Relaxed crystal structures

CuAlTeS (Cc), relaxed in r2SCAN:
{"group": "Cc", "cell": {"a": 8.003, "b": 8.001, "c": 6.83, "beta": 124.73}, "sites": [["Cu", "4a", 0, 0.1511, 0], ["Al", "4a", 0.0449, 0.3941, 0.4986], ["Te", "4a", 0.148, 0.121, 0.7497], ["S", "4a", 0.15, 0.3788, 0.249]]}

Li2CuTaS4 (P-42m), relaxed in r2SCAN:
{"group": "P-42m", "cell": {"a": 6.065, "c": 5.494}, "sites": [["Ta", "1a", 0, 0, 0], ["Li", "2e", 0.5, 0, 0], ["Cu", "1c", 0, 0, 0.5], ["S", "4n", 0.2169, 0.2169, 0.2408]]}

Cu2MgTiS4 (P-42m), relaxed in r2SCAN:
{"group": "P-42m", "cell": {"a": 5.446, "c": 5.994}, "sites": [["Ti", "1a", 0, 0, 0], ["Cu", "2e", 0.5, 0, 0], ["Mg", "1c", 0, 0, 0.5], ["S", "4n", 0.2408, 0.2408, 0.2205]]}

Li4Cu2TaVS8 (P-4m2), relaxed in r2SCAN:
{"group": "P-4m2", "cell": {"a": 8.484, "c": 5.419}, "sites": [["V", "1a", 0, 0, 0], ["Ta", "1b", 0.5, 0.5, 0], ["Cu", "1d", 0, 0, 0.5], ["Cu", "1c", 0.5, 0.5, 0.5], ["Li", "4h", 0.2469, 0.2469, 0], ["S", "4j", 0.2089, 0, 0.2306], ["S", "4k", 0.2797, 0.5, 0.2419]]}

Li2CuVSe2S2 (Cmm2), relaxed in r2SCAN:
{"group": "Cmm2", "cell": {"a": 8.834, "b": 8.287, "c": 5.424}, "sites": [["V", "2a", 0, 0, 0], ["Cu", "2a", 0, 0, 0.4937], ["Li", "4c", 0.25, 0.25, 0.0086], ["S", "4d", 0.2007, 0, 0.2302], ["Se", "4e", 0, 0.2304, 0.7621]]}

Li2CuVSe4 (P-42m), relaxed in r2SCAN:
{"group": "P-42m", "cell": {"a": 6.179, "c": 5.517}, "sites": [["V", "1a", 0, 0, 0], ["Li", "2e", 0.5, 0, 0], ["Cu", "1c", 0, 0, 0.5], ["Se", "4n", 0.2175, 0.2175, 0.2365]]}

Li2CuNbSe2S2 (Cmm2), relaxed in r2SCAN:
{"group": "Cmm2", "cell": {"a": 8.916, "b": 8.481, "c": 5.565}, "sites": [["Nb", "2a", 0, 0, 0], ["Cu", "2a", 0, 0, 0.495], ["Li", "4c", 0.25, 0.25, 0.0159], ["S", "4d", 0.2077, 0, 0.242], ["Se", "4e", 0, 0.2344, 0.7526]]}

Li2CuVSe2S2 (P2), relaxed in r2SCAN:
{"group": "P2", "cell": {"a": 6.061, "b": 6.059, "c": 5.427, "beta": 92.82}, "sites": [["V", "1a", 0, 0, 0], ["Cu", "1b", 0, 0.0063, 0.5], ["Li", "1a", 0, 0.4914, 0], ["Li", "1c", 0.5, 0.0099, 0], ["S", "2e", 0.2024, 0.2098, 0.7789], ["Se", "2e", 0.2279, 0.7806, 0.2481]]}

Li2CuVSe2S2 (Cmm2), relaxed in r2SCAN:
{"group": "Cmm2", "cell": {"a": 8.441, "b": 8.033, "c": 5.392}, "sites": [["V", "2a", 0, 0, 0], ["Cu", "2a", 0, 0, 0.4945], ["Li", "4c", 0.25, 0.25, 0.4821], ["S", "4d", 0.2119, 0, 0.227], ["Se", "4e", 0, 0.2396, 0.7663]]}

Li2CuVSe2S2 (Pmn21), relaxed in r2SCAN:
{"group": "Pmn2_1", "cell": {"a": 7.547, "b": 6.81, "c": 6.527}, "sites": [["Li", "4b", 0.2492, 0.34, 0.995], ["Cu", "2a", 0, 0.1734, 0.464], ["V", "2a", 0, 0.8255, -0.0348], ["Se", "2a", 0, 0.8462, 0.3118], ["Se", "2a", 0, 0.1354, 0.8335], ["S", "4b", 0.2572, 0.3226, 0.3677]]}

Li2CuVSe2S2 (Pmm2), relaxed in r2SCAN:
{"group": "Pmm2", "cell": {"a": 8.584, "b": 8.147, "c": 5.418}, "sites": [["V", "1a", 0, 0, 0], ["Cu", "1a", 0, 0, 0.4934], ["Cu", "1d", 0.5, 0.5, 1.001], ["V", "1d", 0.5, 0.5, 0.495], ["Li", "4i", 0.2555, 0.2556, 0.0117], ["S", "2e", 0.2069, 0, 0.2297], ["Se", "2g", 0, 0.2344, 0.7625], ["S", "2f", 0.2918, 0.5, 0.2688], ["Se", "2h", 0.5, 0.2641, 0.7279]]}
